Relaxed structures from a DFT study of these cases:
- a 2-atom Co cluster on Ir(111)
- a single Co adatom on Ir(111)
- a 3-atom Co cluster on Ir(111)
- a 4-atom Co cluster on Ir(111)
- a 5-atom Co cluster on Ir(111)
- a 6-atom Co cluster on Ir(111)

They can include metastable forms and reference structures, such as a clean host or a free molecule. Learned potentials proposed many of the starting structures, and made any amorphous part.

A slab (Co4Ir64, net moment 9.6 μB), relaxed in r2SCAN+rVV10 with the first 32 atoms held:
68
Lattice="10.8442 0 0 5.4221 9.3913 0 0 0 25.1" pbc="T T F"
Ir 1.356 0.783 2
Ir 4.067 0.783 2
Ir 6.778 0.783 2
Ir 9.489 0.783 2
Ir 2.711 3.13 2
Ir 5.422 3.13 2
Ir 8.133 3.13 2
Ir 10.844 3.13 2
Ir 4.067 5.478 2
Ir 6.778 5.478 2
Ir 9.489 5.478 2
Ir 12.2 5.478 2
Ir 5.422 7.826 2
Ir 8.133 7.826 2
Ir 10.844 7.826 2
Ir 13.555 7.826 2
Ir 2.711 1.565 4.214
Ir 5.422 1.565 4.214
Ir 8.133 1.565 4.214
Ir 10.844 1.565 4.214
Ir 4.067 3.913 4.214
Ir 6.778 3.913 4.214
Ir 9.489 3.913 4.214
Ir 12.2 3.913 4.214
Ir 5.422 6.261 4.214
Ir 8.133 6.261 4.214
Ir 10.844 6.261 4.214
Ir 13.555 6.261 4.214
Ir 6.778 8.609 4.214
Ir 9.489 8.609 4.214
Ir 12.2 8.609 4.214
Ir 14.911 8.609 4.214
Ir -0.001 -0.001 6.392
Ir 2.71 0 6.389
Ir 5.422 0 6.392
Ir 8.133 0.002 6.394
Ir 1.355 2.347 6.389
Ir 4.065 2.347 6.388
Ir 6.78 2.355 6.402
Ir 9.485 2.356 6.403
Ir 2.711 4.696 6.392
Ir 5.43 4.694 6.403
Ir 8.133 4.695 6.401
Ir 10.835 4.694 6.403
Ir 4.068 7.042 6.394
Ir 6.783 7.036 6.403
Ir 9.482 7.037 6.403
Ir 12.197 7.042 6.394
Ir 1.356 0.783 8.563
Ir 4.064 0.783 8.564
Ir 6.767 0.765 8.569
Ir 9.497 0.765 8.568
Ir 2.71 3.128 8.564
Ir 5.406 3.121 8.621
Ir 8.131 3.054 8.602
Ir 10.857 3.122 8.622
Ir 4.046 5.478 8.569
Ir 6.71 5.514 8.602
Ir 9.555 5.517 8.602
Ir 12.219 5.479 8.567
Ir 5.411 7.842 8.569
Ir 8.133 7.841 8.622
Ir 10.854 7.843 8.567
Ir 13.555 7.826 8.566
Co 6.896 3.981 10.549
Co 9.354 3.986 10.546
Co 8.125 6.109 10.547
Co 8.127 4.69 12.375

A slab (Co4Ir64, net moment 8.5 μB), relaxed in RPBE with the first 32 atoms held:
68
Lattice="10.9924 0 0 5.4962 9.5197 0 0 0 25.4431" pbc="T T F"
Ir 1.375 0.794 2.027
Ir 4.122 0.794 2.027
Ir 6.871 0.794 2.027
Ir 9.619 0.794 2.027
Ir 2.748 3.173 2.027
Ir 5.496 3.173 2.027
Ir 8.244 3.173 2.027
Ir 10.992 3.173 2.027
Ir 4.122 5.553 2.027
Ir 6.871 5.553 2.027
Ir 9.619 5.553 2.027
Ir 12.367 5.553 2.027
Ir 5.496 7.933 2.027
Ir 8.244 7.933 2.027
Ir 10.992 7.933 2.027
Ir 13.74 7.933 2.027
Ir 2.748 1.586 4.272
Ir 5.496 1.586 4.272
Ir 8.244 1.586 4.272
Ir 10.992 1.586 4.272
Ir 4.122 3.966 4.272
Ir 6.871 3.966 4.272
Ir 9.619 3.966 4.272
Ir 12.367 3.966 4.272
Ir 5.496 6.347 4.272
Ir 8.244 6.347 4.272
Ir 10.992 6.347 4.272
Ir 13.74 6.347 4.272
Ir 6.871 8.727 4.272
Ir 9.619 8.727 4.272
Ir 12.367 8.727 4.272
Ir 15.115 8.727 4.272
Ir 0.007 0.002 6.49
Ir 5.492 -0.001 6.479
Ir 8.239 0.003 6.478
Ir 1.381 2.373 6.495
Ir 4.12 2.377 6.479
Ir 6.861 2.375 6.497
Ir 9.615 2.38 6.481
Ir 2.748 4.758 6.472
Ir 5.497 4.754 6.478
Ir 8.243 4.757 6.481
Ir 10.99 4.758 6.475
Ir 4.127 7.142 6.478
Ir 6.875 7.145 6.49
Ir 9.615 7.15 6.495
Ir 12.365 7.14 6.472
Ir 8.242 9.519 6.481
Ir 4.138 0.802 8.649
Ir 6.889 0.787 8.743
Ir 9.592 0.793 8.684
Ir 2.729 3.201 8.728
Ir 5.5 3.193 8.744
Ir 8.252 3.178 8.691
Ir 10.979 3.185 8.683
Ir 6.857 5.531 8.684
Ir 9.622 5.535 8.683
Ir 4.122 5.555 8.674
Ir 12.37 5.555 8.674
Ir 5.499 7.934 8.735
Ir 11.007 7.903 8.728
Ir 13.742 7.932 8.674
Ir 1.31 0.839 8.753
Ir 8.251 7.855 8.753
Co 2.871 1.456 10.689
Co 5.335 1.494 10.695
Co 7.137 8.881 10.692
Co 9.567 8.898 10.689

A slab (Co4Ir64, net moment 8.6 μB), relaxed in RPBE with the first 32 atoms held:
68
Lattice="10.9924 0 0 5.4962 9.5197 0 0 0 25.4431" pbc="T T F"
Ir 1.375 0.794 2.027
Ir 4.122 0.794 2.027
Ir 6.871 0.794 2.027
Ir 9.619 0.794 2.027
Ir 2.748 3.173 2.027
Ir 5.496 3.173 2.027
Ir 8.244 3.173 2.027
Ir 10.992 3.173 2.027
Ir 4.122 5.553 2.027
Ir 6.871 5.553 2.027
Ir 9.619 5.553 2.027
Ir 12.367 5.553 2.027
Ir 5.496 7.933 2.027
Ir 8.244 7.933 2.027
Ir 10.992 7.933 2.027
Ir 13.74 7.933 2.027
Ir 2.748 1.586 4.272
Ir 5.496 1.586 4.272
Ir 8.244 1.586 4.272
Ir 10.992 1.586 4.272
Ir 4.122 3.966 4.272
Ir 6.871 3.966 4.272
Ir 9.619 3.966 4.272
Ir 12.367 3.966 4.272
Ir 5.496 6.347 4.272
Ir 8.244 6.347 4.272
Ir 10.992 6.347 4.272
Ir 13.74 6.347 4.272
Ir 6.871 8.727 4.272
Ir 9.619 8.727 4.272
Ir 12.367 8.727 4.272
Ir 15.115 8.727 4.272
Ir 2.754 0.003 6.483
Ir 10.987 0.003 6.483
Ir 1.374 2.38 6.475
Ir 4.123 2.374 6.483
Ir 6.87 2.371 6.474
Ir 9.618 2.374 6.483
Ir 5.49 4.756 6.473
Ir 8.251 4.756 6.473
Ir 10.998 4.763 6.483
Ir 13.736 4.763 6.483
Ir 6.87 7.147 6.473
Ir 9.625 7.144 6.471
Ir 12.367 7.148 6.496
Ir 15.108 7.144 6.471
Ir 10.999 9.516 6.497
Ir 13.734 9.516 6.497
Ir 1.374 0.799 8.682
Ir 4.091 0.811 8.746
Ir 9.65 0.811 8.746
Ir 6.87 0.873 8.715
Ir 2.744 3.171 8.682
Ir 5.495 3.194 8.677
Ir 8.246 3.194 8.677
Ir 10.997 3.171 8.682
Ir 4.14 5.542 8.676
Ir 9.601 5.542 8.676
Ir 12.367 5.523 8.745
Ir 6.87 5.553 8.674
Ir 5.514 7.924 8.676
Ir 8.227 7.924 8.676
Ir 10.927 7.891 8.714
Ir 13.806 7.891 8.715
Co 12.366 7.321 10.668
Co 11.128 9.443 10.658
Co 13.606 9.443 10.657
Co 12.369 8.769 12.481

A slab (Co5Ir64, net moment 12.2 μB), relaxed in r2SCAN+rVV10 with the first 32 atoms held:
69
Lattice="10.8442 0 0 5.4221 9.3913 0 0 0 25.1" pbc="T T F"
Ir 1.356 0.783 2
Ir 4.067 0.783 2
Ir 6.778 0.783 2
Ir 9.489 0.783 2
Ir 2.711 3.13 2
Ir 5.422 3.13 2
Ir 8.133 3.13 2
Ir 10.844 3.13 2
Ir 4.067 5.478 2
Ir 6.778 5.478 2
Ir 9.489 5.478 2
Ir 12.2 5.478 2
Ir 5.422 7.826 2
Ir 8.133 7.826 2
Ir 10.844 7.826 2
Ir 13.555 7.826 2
Ir 2.711 1.565 4.214
Ir 5.422 1.565 4.214
Ir 8.133 1.565 4.214
Ir 10.844 1.565 4.214
Ir 4.067 3.913 4.214
Ir 6.778 3.913 4.214
Ir 9.489 3.913 4.214
Ir 12.2 3.913 4.214
Ir 5.422 6.261 4.214
Ir 8.133 6.261 4.214
Ir 10.844 6.261 4.214
Ir 13.555 6.261 4.214
Ir 6.778 8.609 4.214
Ir 9.489 8.609 4.214
Ir 12.2 8.609 4.214
Ir 14.911 8.609 4.214
Ir 5.425 -0.001 6.398
Ir 8.13 -0.001 6.398
Ir 1.355 2.344 6.401
Ir 4.074 2.337 6.414
Ir 6.777 2.348 6.399
Ir 9.481 2.337 6.414
Ir 2.711 4.694 6.395
Ir 5.421 4.697 6.389
Ir 8.134 4.697 6.388
Ir 10.844 4.694 6.395
Ir 6.777 7.043 6.384
Ir 9.488 7.048 6.399
Ir 14.911 7.048 6.399
Ir 12.2 7.055 6.416
Ir 8.138 9.389 6.402
Ir 16.262 9.389 6.402
Ir 1.355 0.787 8.575
Ir 4.019 0.811 8.623
Ir 6.777 0.808 8.554
Ir 9.536 0.811 8.623
Ir 2.701 3.143 8.574
Ir 10.854 3.143 8.574
Ir 5.41 3.157 8.618
Ir 8.145 3.157 8.618
Ir 4.075 5.463 8.568
Ir 6.777 5.478 8.56
Ir 9.48 5.463 8.568
Ir 12.2 5.453 8.567
Ir 5.436 7.819 8.612
Ir 8.119 7.819 8.612
Ir 10.851 7.766 8.628
Ir 13.548 7.765 8.628
Co 5.496 1.478 10.568
Co 8.059 1.479 10.568
Co 9.675 8.692 10.563
Co 12.199 8.724 10.574
Co 14.722 8.692 10.562

A slab (Co5Ir64, net moment 12.2 μB), relaxed in r2SCAN+rVV10 with the first 32 atoms held:
69
Lattice="10.8442 0 0 5.4221 9.3913 0 0 0 25.1" pbc="T T F"
Ir 1.356 0.783 2
Ir 4.067 0.783 2
Ir 6.778 0.783 2
Ir 9.489 0.783 2
Ir 2.711 3.13 2
Ir 5.422 3.13 2
Ir 8.133 3.13 2
Ir 10.844 3.13 2
Ir 4.067 5.478 2
Ir 6.778 5.478 2
Ir 9.489 5.478 2
Ir 12.2 5.478 2
Ir 5.422 7.826 2
Ir 8.133 7.826 2
Ir 10.844 7.826 2
Ir 13.555 7.826 2
Ir 2.711 1.565 4.214
Ir 5.422 1.565 4.214
Ir 8.133 1.565 4.214
Ir 10.844 1.565 4.214
Ir 4.067 3.913 4.214
Ir 6.778 3.913 4.214
Ir 9.489 3.913 4.214
Ir 12.2 3.913 4.214
Ir 5.422 6.261 4.214
Ir 8.133 6.261 4.214
Ir 10.844 6.261 4.214
Ir 13.555 6.261 4.214
Ir 6.778 8.609 4.214
Ir 9.489 8.609 4.214
Ir 12.2 8.609 4.214
Ir 14.911 8.609 4.214
Ir 0 0 6.41
Ir 5.422 0 6.401
Ir 1.359 2.342 6.391
Ir 4.066 2.341 6.397
Ir 6.778 2.341 6.397
Ir 9.485 2.341 6.39
Ir 2.717 4.694 6.393
Ir 5.422 4.701 6.409
Ir 8.127 4.693 6.391
Ir 10.844 4.697 6.397
Ir 6.779 7.048 6.397
Ir 14.907 7.048 6.396
Ir 9.487 7.051 6.394
Ir 12.201 7.051 6.394
Ir 8.129 9.387 6.416
Ir 13.56 9.388 6.416
Ir 5.422 7.79 8.532
Ir 4.097 0.801 8.625
Ir 6.746 0.801 8.625
Ir 1.342 0.853 8.623
Ir 9.502 0.853 8.621
Ir 2.714 3.139 8.568
Ir 5.423 3.124 8.571
Ir 8.13 3.14 8.567
Ir 10.845 3.154 8.56
Ir 4.053 5.431 8.618
Ir 6.793 5.432 8.617
Ir 9.499 5.468 8.566
Ir 12.189 5.468 8.566
Ir 8.182 7.782 8.628
Ir 10.845 7.815 8.567
Ir 13.509 7.781 8.626
Co 4.144 7.13 10.549
Co 6.698 7.133 10.546
Co 5.419 9.244 10.54
Co 7.979 9.336 10.514
Co 13.709 9.338 10.512

A slab (Co5Ir64, net moment 11.7 μB), relaxed in r2SCAN+rVV10 with the first 32 atoms held:
69
Lattice="10.8442 0 0 5.4221 9.3913 0 0 0 25.1" pbc="T T F"
Ir 1.356 0.783 2
Ir 4.067 0.783 2
Ir 6.778 0.783 2
Ir 9.489 0.783 2
Ir 2.711 3.13 2
Ir 5.422 3.13 2
Ir 8.133 3.13 2
Ir 10.844 3.13 2
Ir 4.067 5.478 2
Ir 6.778 5.478 2
Ir 9.489 5.478 2
Ir 12.2 5.478 2
Ir 5.422 7.826 2
Ir 8.133 7.826 2
Ir 10.844 7.826 2
Ir 13.555 7.826 2
Ir 2.711 1.565 4.214
Ir 5.422 1.565 4.214
Ir 8.133 1.565 4.214
Ir 10.844 1.565 4.214
Ir 4.067 3.913 4.214
Ir 6.778 3.913 4.214
Ir 9.489 3.913 4.214
Ir 12.2 3.913 4.214
Ir 5.422 6.261 4.214
Ir 8.133 6.261 4.214
Ir 10.844 6.261 4.214
Ir 13.555 6.261 4.214
Ir 6.778 8.609 4.214
Ir 9.489 8.609 4.214
Ir 12.2 8.609 4.214
Ir 14.911 8.609 4.214
Ir 0.001 -0.001 6.401
Ir 2.717 0.003 6.395
Ir 5.424 0.009 6.409
Ir 8.129 -0.001 6.394
Ir 4.066 2.349 6.404
Ir 6.783 2.344 6.385
Ir 1.361 2.352 6.395
Ir 9.486 2.353 6.398
Ir 2.717 4.691 6.411
Ir 5.42 4.696 6.402
Ir 8.127 4.689 6.411
Ir 10.851 4.697 6.4
Ir 4.066 7.037 6.394
Ir 6.778 7.038 6.393
Ir 9.491 7.042 6.393
Ir 12.201 7.036 6.4
Ir 5.448 3.124 8.521
Ir 4.056 0.728 8.621
Ir 6.791 0.746 8.615
Ir 1.341 0.77 8.567
Ir 9.497 0.777 8.572
Ir 2.651 3.108 8.607
Ir 8.168 3.134 8.624
Ir 10.83 3.125 8.568
Ir 4.051 5.544 8.603
Ir 6.818 5.516 8.618
Ir 9.495 5.482 8.571
Ir 12.187 5.484 8.626
Ir 5.426 7.845 8.568
Ir 8.135 7.825 8.568
Ir 10.844 7.817 8.571
Ir 13.552 7.841 8.568
Co 4.142 2.404 10.515
Co 5.39 4.631 10.511
Co 6.625 2.408 10.562
Co 3.027 4.51 10.63
Co 5.03 3.371 12.324

A slab (Co5Ir64, net moment 11.5 μB), relaxed in r2SCAN+rVV10 with the first 32 atoms held:
69
Lattice="10.8442 0 0 5.4221 9.3913 0 0 0 25.1" pbc="T T F"
Ir 1.356 0.783 2
Ir 4.067 0.783 2
Ir 6.778 0.783 2
Ir 9.489 0.783 2
Ir 2.711 3.13 2
Ir 5.422 3.13 2
Ir 8.133 3.13 2
Ir 10.844 3.13 2
Ir 4.067 5.478 2
Ir 6.778 5.478 2
Ir 9.489 5.478 2
Ir 12.2 5.478 2
Ir 5.422 7.826 2
Ir 8.133 7.826 2
Ir 10.844 7.826 2
Ir 13.555 7.826 2
Ir 2.711 1.565 4.214
Ir 5.422 1.565 4.214
Ir 8.133 1.565 4.214
Ir 10.844 1.565 4.214
Ir 4.067 3.913 4.214
Ir 6.778 3.913 4.214
Ir 9.489 3.913 4.214
Ir 12.2 3.913 4.214
Ir 5.422 6.261 4.214
Ir 8.133 6.261 4.214
Ir 10.844 6.261 4.214
Ir 13.555 6.261 4.214
Ir 6.778 8.609 4.214
Ir 9.489 8.609 4.214
Ir 12.2 8.609 4.214
Ir 14.911 8.609 4.214
Ir 2.711 0.004 6.389
Ir 5.424 0.004 6.395
Ir 8.136 0.001 6.388
Ir 10.84 0.005 6.402
Ir 4.061 2.347 6.404
Ir 6.78 2.347 6.395
Ir 9.49 2.341 6.402
Ir 12.193 2.344 6.404
Ir 2.708 4.691 6.404
Ir 5.422 4.695 6.394
Ir 8.137 4.689 6.405
Ir 10.847 4.694 6.389
Ir 4.067 7.046 6.395
Ir 9.484 7.041 6.395
Ir 12.204 7.043 6.395
Ir 6.773 7.05 6.405
Ir 1.393 0.756 8.564
Ir 4.088 0.784 8.614
Ir 6.767 0.777 8.565
Ir 9.447 0.759 8.623
Ir 5.441 3.138 8.57
Ir 8.113 3.139 8.616
Ir 10.84 3.176 8.564
Ir 4.082 5.49 8.569
Ir 6.78 5.479 8.571
Ir 9.485 5.505 8.571
Ir 12.211 5.496 8.614
Ir 5.42 7.804 8.616
Ir 8.154 7.809 8.571
Ir 10.845 7.827 8.566
Ir 13.545 7.82 8.565
Ir 2.766 3.162 8.652
Co 0.161 0.275 10.569
Co 2.393 1.564 10.595
Co 9.807 2.349 10.569
Co 12.04 3.638 10.595
Co 11.507 1.948 12.119

A slab (Co5Ir64, net moment 10.3 μB), relaxed in RPBE with the first 32 atoms held:
69
Lattice="10.9924 0 0 5.4962 9.5197 0 0 0 25.4431" pbc="T T F"
Ir 1.375 0.794 2.027
Ir 4.122 0.794 2.027
Ir 6.871 0.794 2.027
Ir 9.619 0.794 2.027
Ir 2.748 3.173 2.027
Ir 5.496 3.173 2.027
Ir 8.244 3.173 2.027
Ir 10.992 3.173 2.027
Ir 4.122 5.553 2.027
Ir 6.871 5.553 2.027
Ir 9.619 5.553 2.027
Ir 12.367 5.553 2.027
Ir 5.496 7.933 2.027
Ir 8.244 7.933 2.027
Ir 10.992 7.933 2.027
Ir 13.74 7.933 2.027
Ir 2.748 1.586 4.272
Ir 5.496 1.586 4.272
Ir 8.244 1.586 4.272
Ir 10.992 1.586 4.272
Ir 4.122 3.966 4.272
Ir 6.871 3.966 4.272
Ir 9.619 3.966 4.272
Ir 12.367 3.966 4.272
Ir 5.496 6.347 4.272
Ir 8.244 6.347 4.272
Ir 10.992 6.347 4.272
Ir 13.74 6.347 4.272
Ir 6.871 8.727 4.272
Ir 9.619 8.727 4.272
Ir 12.367 8.727 4.272
Ir 15.115 8.727 4.272
Ir 2.755 0 6.49
Ir 10.985 0 6.49
Ir 1.374 2.377 6.481
Ir 4.131 2.372 6.495
Ir 6.87 2.375 6.482
Ir 9.61 2.372 6.495
Ir 2.749 4.758 6.475
Ir 5.497 4.76 6.473
Ir 8.244 4.76 6.473
Ir 10.991 4.758 6.475
Ir 6.87 7.145 6.478
Ir 9.621 7.145 6.485
Ir 15.113 7.145 6.485
Ir 12.366 7.151 6.492
Ir 10.995 9.518 6.48
Ir 13.738 9.518 6.48
Ir 1.374 0.799 8.688
Ir 6.87 0.816 8.658
Ir 2.739 3.184 8.683
Ir 5.486 3.194 8.732
Ir 8.254 3.194 8.732
Ir 11.002 3.184 8.683
Ir 4.135 5.532 8.681
Ir 9.606 5.532 8.681
Ir 12.367 5.534 8.675
Ir 6.87 5.556 8.675
Ir 5.497 7.931 8.734
Ir 8.244 7.931 8.733
Ir 10.997 7.858 8.75
Ir 13.736 7.858 8.75
Ir 4.07 0.834 8.758
Ir 9.671 0.834 8.758
Co 5.617 1.418 10.718
Co 8.124 1.418 10.718
Co 9.89 8.862 10.694
Co 12.367 8.877 10.696
Co 14.843 8.862 10.694

A slab (Co5Ir64, net moment 10.7 μB), relaxed in RPBE with the first 32 atoms held:
69
Lattice="10.9924 0 0 5.4962 9.5197 0 0 0 25.4431" pbc="T T F"
Ir 1.375 0.794 2.027
Ir 4.122 0.794 2.027
Ir 6.871 0.794 2.027
Ir 9.619 0.794 2.027
Ir 2.748 3.173 2.027
Ir 5.496 3.173 2.027
Ir 8.244 3.173 2.027
Ir 10.992 3.173 2.027
Ir 4.122 5.553 2.027
Ir 6.871 5.553 2.027
Ir 9.619 5.553 2.027
Ir 12.367 5.553 2.027
Ir 5.496 7.933 2.027
Ir 8.244 7.933 2.027
Ir 10.992 7.933 2.027
Ir 13.74 7.933 2.027
Ir 2.748 1.586 4.272
Ir 5.496 1.586 4.272
Ir 8.244 1.586 4.272
Ir 10.992 1.586 4.272
Ir 4.122 3.966 4.272
Ir 6.871 3.966 4.272
Ir 9.619 3.966 4.272
Ir 12.367 3.966 4.272
Ir 5.496 6.347 4.272
Ir 8.244 6.347 4.272
Ir 10.992 6.347 4.272
Ir 13.74 6.347 4.272
Ir 6.871 8.727 4.272
Ir 9.619 8.727 4.272
Ir 12.367 8.727 4.272
Ir 15.115 8.727 4.272
Ir 2.747 0.004 6.472
Ir 5.499 0.007 6.478
Ir 8.249 0.003 6.483
Ir 10.986 0.003 6.485
Ir 4.118 2.381 6.495
Ir 6.873 2.381 6.483
Ir 9.618 2.373 6.485
Ir 12.363 2.378 6.477
Ir 2.747 4.755 6.495
Ir 5.497 4.76 6.481
Ir 8.247 4.753 6.491
Ir 10.995 4.757 6.472
Ir 4.125 7.142 6.483
Ir 6.866 7.146 6.491
Ir 9.615 7.138 6.476
Ir 12.374 7.139 6.478
Ir 1.414 0.771 8.653
Ir 4.129 0.795 8.738
Ir 6.852 0.787 8.681
Ir 9.57 0.765 8.748
Ir 5.519 3.182 8.687
Ir 8.233 3.178 8.74
Ir 10.993 3.219 8.653
Ir 4.141 5.568 8.687
Ir 6.871 5.554 8.686
Ir 9.614 5.584 8.684
Ir 12.371 5.558 8.738
Ir 5.495 7.922 8.74
Ir 8.268 7.914 8.684
Ir 10.993 7.934 8.676
Ir 13.726 7.921 8.681
Ir 2.797 3.202 8.778
Co 11.173 0.326 10.711
Co 2.369 1.592 10.743
Co 9.99 2.373 10.711
Co 12.181 3.636 10.743
Co 11.654 1.969 12.324

A slab (Co6Ir64, net moment 14.5 μB), relaxed in r2SCAN+rVV10 with the first 32 atoms held:
70
Lattice="10.8442 0 0 5.4221 9.3913 0 0 0 25.1" pbc="T T F"
Ir 1.356 0.783 2
Ir 4.067 0.783 2
Ir 6.778 0.783 2
Ir 9.489 0.783 2
Ir 2.711 3.13 2
Ir 5.422 3.13 2
Ir 8.133 3.13 2
Ir 10.844 3.13 2
Ir 4.067 5.478 2
Ir 6.778 5.478 2
Ir 9.489 5.478 2
Ir 12.2 5.478 2
Ir 5.422 7.826 2
Ir 8.133 7.826 2
Ir 10.844 7.826 2
Ir 13.555 7.826 2
Ir 2.711 1.565 4.214
Ir 5.422 1.565 4.214
Ir 8.133 1.565 4.214
Ir 10.844 1.565 4.214
Ir 4.067 3.913 4.214
Ir 6.778 3.913 4.214
Ir 9.489 3.913 4.214
Ir 12.2 3.913 4.214
Ir 5.422 6.261 4.214
Ir 8.133 6.261 4.214
Ir 10.844 6.261 4.214
Ir 13.555 6.261 4.214
Ir 6.778 8.609 4.214
Ir 9.489 8.609 4.214
Ir 12.2 8.609 4.214
Ir 14.911 8.609 4.214
Ir 0.004 0 6.4
Ir 2.707 0 6.4
Ir 5.42 0.001 6.397
Ir 8.136 0.001 6.397
Ir 1.355 2.348 6.382
Ir 4.064 2.351 6.4
Ir 6.777 2.36 6.416
Ir 9.491 2.351 6.4
Ir 2.713 4.692 6.4
Ir 5.423 4.696 6.394
Ir 8.132 4.696 6.394
Ir 10.842 4.692 6.4
Ir 4.077 7.037 6.416
Ir 6.777 7.042 6.394
Ir 9.477 7.037 6.416
Ir 12.2 7.04 6.397
Ir 6.777 5.478 8.545
Ir 1.356 0.798 8.612
Ir 4.072 0.78 8.575
Ir 6.778 0.762 8.569
Ir 9.484 0.78 8.575
Ir 2.699 3.123 8.612
Ir 5.431 3.079 8.628
Ir 8.125 3.08 8.627
Ir 10.857 3.123 8.611
Ir 4.026 5.512 8.628
Ir 9.529 5.511 8.628
Ir 12.2 5.484 8.575
Ir 5.374 7.844 8.627
Ir 8.182 7.844 8.628
Ir 10.862 7.836 8.569
Ir 13.537 7.837 8.569
Co 4.249 4.019 10.562
Co 6.778 4.034 10.591
Co 9.306 4.018 10.565
Co 5.527 6.201 10.591
Co 8.029 6.201 10.591
Co 6.778 8.398 10.565

A slab (Co6Ir64, net moment 14.2 μB), relaxed in r2SCAN+rVV10 with the first 32 atoms held:
70
Lattice="10.8442 0 0 5.4221 9.3913 0 0 0 25.1" pbc="T T F"
Ir 1.356 0.783 2
Ir 4.067 0.783 2
Ir 6.778 0.783 2
Ir 9.489 0.783 2
Ir 2.711 3.13 2
Ir 5.422 3.13 2
Ir 8.133 3.13 2
Ir 10.844 3.13 2
Ir 4.067 5.478 2
Ir 6.778 5.478 2
Ir 9.489 5.478 2
Ir 12.2 5.478 2
Ir 5.422 7.826 2
Ir 8.133 7.826 2
Ir 10.844 7.826 2
Ir 13.555 7.826 2
Ir 2.711 1.565 4.214
Ir 5.422 1.565 4.214
Ir 8.133 1.565 4.214
Ir 10.844 1.565 4.214
Ir 4.067 3.913 4.214
Ir 6.778 3.913 4.214
Ir 9.489 3.913 4.214
Ir 12.2 3.913 4.214
Ir 5.422 6.261 4.214
Ir 8.133 6.261 4.214
Ir 10.844 6.261 4.214
Ir 13.555 6.261 4.214
Ir 6.778 8.609 4.214
Ir 9.489 8.609 4.214
Ir 12.2 8.609 4.214
Ir 14.911 8.609 4.214
Ir 1.364 2.344 6.391
Ir 6.769 2.344 6.391
Ir 9.489 2.348 6.395
Ir 4.066 2.351 6.418
Ir 2.71 4.695 6.399
Ir 5.423 4.695 6.399
Ir 8.133 4.705 6.391
Ir 10.845 4.705 6.391
Ir 4.066 7.044 6.399
Ir 6.775 7.042 6.418
Ir 9.489 7.046 6.401
Ir 12.202 7.042 6.418
Ir 5.43 9.386 6.391
Ir 8.135 9.39 6.401
Ir 10.842 9.39 6.401
Ir 13.547 9.386 6.392
Ir 4.066 5.478 8.531
Ir 4.066 0.747 8.629
Ir 1.349 0.786 8.567
Ir 6.784 0.786 8.568
Ir 9.489 0.802 8.56
Ir 2.646 3.107 8.629
Ir 5.487 3.107 8.629
Ir 8.15 3.121 8.56
Ir 10.827 3.121 8.56
Ir 6.83 5.433 8.629
Ir 12.147 5.433 8.629
Ir 9.488 5.471 8.567
Ir 8.163 7.843 8.629
Ir 10.814 7.844 8.629
Ir 5.409 7.894 8.629
Ir 13.568 7.894 8.629
Co 4.067 2.538 10.52
Co 6.613 6.948 10.519
Co 12.364 6.949 10.52
Co 2.828 4.763 10.55
Co 5.304 4.763 10.55
Co 4.066 6.907 10.55

A slab (Co6Ir64, net moment 13.6 μB), relaxed in r2SCAN+rVV10 with the first 32 atoms held:
70
Lattice="10.8442 0 0 5.4221 9.3913 0 0 0 25.1" pbc="T T F"
Ir 1.356 0.783 2
Ir 4.067 0.783 2
Ir 6.778 0.783 2
Ir 9.489 0.783 2
Ir 2.711 3.13 2
Ir 5.422 3.13 2
Ir 8.133 3.13 2
Ir 10.844 3.13 2
Ir 4.067 5.478 2
Ir 6.778 5.478 2
Ir 9.489 5.478 2
Ir 12.2 5.478 2
Ir 5.422 7.826 2
Ir 8.133 7.826 2
Ir 10.844 7.826 2
Ir 13.555 7.826 2
Ir 2.711 1.565 4.214
Ir 5.422 1.565 4.214
Ir 8.133 1.565 4.214
Ir 10.844 1.565 4.214
Ir 4.067 3.913 4.214
Ir 6.778 3.913 4.214
Ir 9.489 3.913 4.214
Ir 12.2 3.913 4.214
Ir 5.422 6.261 4.214
Ir 8.133 6.261 4.214
Ir 10.844 6.261 4.214
Ir 13.555 6.261 4.214
Ir 6.778 8.609 4.214
Ir 9.489 8.609 4.214
Ir 12.2 8.609 4.214
Ir 14.911 8.609 4.214
Ir 2.714 0.004 6.401
Ir 8.131 -0.001 6.389
Ir 10.848 0.011 6.416
Ir 1.357 2.347 6.394
Ir 4.065 2.344 6.398
Ir 6.776 2.346 6.389
Ir 9.487 2.347 6.395
Ir 5.425 4.697 6.396
Ir 8.144 4.694 6.415
Ir 10.845 4.697 6.394
Ir 13.549 4.692 6.412
Ir 4.069 7.045 6.396
Ir 6.781 7.045 6.401
Ir 9.493 7.044 6.401
Ir 12.195 7.044 6.398
Ir 10.841 9.389 6.396
Ir 10.823 3.118 8.532
Ir 1.354 0.732 8.632
Ir 4.07 0.781 8.618
Ir 6.777 0.782 8.564
Ir 9.472 0.764 8.623
Ir 5.442 3.129 8.568
Ir 8.109 3.125 8.623
Ir 2.766 3.158 8.617
Ir 4.088 5.49 8.568
Ir 6.762 5.483 8.575
Ir 9.444 5.502 8.632
Ir 12.251 5.512 8.617
Ir 5.418 7.81 8.575
Ir 8.132 7.825 8.574
Ir 10.844 7.83 8.618
Ir 13.564 7.844 8.568
Co 12.145 3.881 10.546
Co 10.882 1.669 10.582
Co 2.438 1.75 10.614
Co 9.598 3.893 10.582
Co 10.868 5.932 10.614
Co 10.983 3.209 12.311
